Relaxed surfaces of AgCd2AlTe4 (I-42m)

Miller indices refer to the conventional cell with roughly a = 6.4 Å, c = 12.6 Å. A slab's termination, or an adsorbate's site, needn't be the most stable one. Unless it was free, the lattice is the bulk crystal's, which may come from another functional.

A (001) slab (2 Ag, 2 Al, 4 Cd and 8 Te atoms), relaxed in r2SCAN+rVV10:
16
Lattice="6.4303 0 0 0 6.4303 0 0 0 26.9262" pbc="T T F"
Te 2.004 1.492 8.758
Cd 0 3.215 8.834
Te 4.427 4.938 8.758
Ag 0 0 10.148
Al 3.215 3.215 10.354
Te 4.841 1.714 11.802
Te 1.59 4.716 11.802
Cd 3.215 0 13.329
Cd 0 3.215 13.597
Te 1.625 1.501 15.124
Te 4.805 4.929 15.124
Al 0 0 16.572
Ag 3.215 3.215 16.778
Cd 3.215 0 18.092
Te 5.219 1.723 18.168
Te 1.211 4.708 18.168

A (102) slab (5 Ag, 5 Al, 10 Cd and 20 Te atoms), relaxed in r2SCAN+rVV10:
40
Lattice="6.4303 0 0 0 17.9528 0 0 0 23.6057" pbc="T T F"
Te 4.913 8.962 6.884
Te 4.734 13.541 6.988
Te 5.049 4.337 7.231
Te 4.725 17.691 7.26
Ag 3.728 6.703 7.825
Cd 3.603 11.127 7.88
Cd 3.576 2.182 8.044
Al 3.574 15.525 8.034
Cd 6.18 8.837 9.331
Te 1.434 6.533 9.369
Ag 6.035 13.263 9.428
Al 6.336 4.407 9.465
Te 1.539 15.44 9.587
Cd 6.375 17.779 9.578
Te 1.398 2.221 9.701
Te 1.479 11.132 9.666
Te 4.829 4.377 11.65
Cd 3.078 6.621 11.612
Ag 3.269 2.067 11.803
Te 4.636 8.962 11.762
Al 2.995 11.043 11.803
Te 4.636 13.124 11.844
Cd 3.078 15.465 11.994
Te 4.829 17.709 11.956
Te 1.398 1.912 13.905
Te 1.479 10.955 13.94
Cd 6.375 4.307 14.027
Te 1.539 6.647 14.019
Al 6.336 17.679 14.141
Ag 6.035 8.823 14.178
Te 1.434 15.554 14.237
Cd 6.18 13.25 14.275
Cd 3.576 1.952 15.562
Al 3.574 6.561 15.572
Cd 3.603 10.959 15.726
Ag 3.728 15.383 15.78
Te 4.725 4.395 16.346
Te 5.049 17.749 16.374
Te 4.734 8.545 16.618
Te 4.913 13.124 16.721

A (101) slab (6 Ag, 6 Al, 12 Cd and 24 Te atoms), relaxed in r2SCAN+rVV10:
48
Lattice="6.4303 0 0 0 14.0803 0 0 0 31.5618" pbc="T T F"
Te 5.116 5.093 7.777
Te 1.973 11.83 7.841
Ag 0.075 13.533 8.427
Cd 3.461 3.524 9.142
Te 1.641 7.515 9.17
Cd 0.406 9.98 9.232
Te 4.441 0.747 9.399
Al 6.351 5.68 9.936
Al 3.137 12.625 10.037
Te 4.675 10.62 10.829
Te 1.354 3.606 10.853
Cd 3.13 8.277 11.409
Cd 6.335 1.241 11.46
Te 4.883 6.202 12.074
Te 1.6 13.178 12.104
Ag 3.186 4.134 12.892
Ag 6.378 11.095 12.992
Te 4.852 2.046 13.738
Te 1.664 9.038 13.717
Cd 6.399 6.874 14.341
Cd 3.169 13.951 14.327
Te 1.518 4.645 15.096
Te 4.688 11.705 15.112
Al 6.393 2.647 15.789
Al 3.178 9.663 15.773
Te 1.473 0.605 16.45
Te 4.733 7.665 16.466
Cd 3.184 5.436 17.221
Cd 6.384 12.44 17.234
Te 4.879 3.272 17.845
Te 1.637 10.265 17.823
Ag 3.163 1.216 18.57
Ag 6.402 8.177 18.669
Te 1.668 6.109 19.487
Te 4.815 13.213 19.458
Cd 3.12 11.07 20.102
Cd 6.346 4.034 20.153
Te 1.459 1.69 20.732
Te 4.569 8.704 20.708
Al 6.352 13.766 21.525
Al 3.136 6.631 21.626
Te 1.226 11.563 22.163
Cd 3.621 2.331 22.33
Te 4.856 4.795 22.392
Cd 0.246 8.786 22.42
Ag 3.29 12.858 23.134
Te 5.188 0.48 23.721
Te 1.901 7.218 23.785

A (110) slab (3 Ag, 3 Al, 6 Cd and 12 Te atoms), relaxed in r2SCAN+rVV10 with the first 8 atoms held:
24
Lattice="7.7396 0 0 -2.397 7.359 0 0 0 25.8668" pbc="T T F"
Te 6.548 0.865 11.747
Cd 3.87 0 11.846
Cd -1.199 3.68 11.846
Te 1.48 4.544 11.946
Ag 0 0 14.12
Te 2.585 1.055 14.12
Al 2.671 3.68 14.12
Te 5.14 4.574 14.12
Te 1.569 4.48 6.788
Te 6.642 0.797 7.369
Cd -0.69 3.528 7.948
Cd 1.774 6.922 7.948
Ag 2.391 3.883 9.354
Te 2.464 0.989 9.608
Te 5.165 4.71 9.608
Al -2.37 7.34 9.568
Te 1.428 4.582 16.232
Cd 3.79 0.05 16.486
Te 6.5 0.9 16.46
Cd 6.469 3.74 16.486
Ag 3.102 3.367 18.032
Al -2.012 7.079 18.069
Te 2.548 0.8 18.89
Te 5.371 4.689 18.89
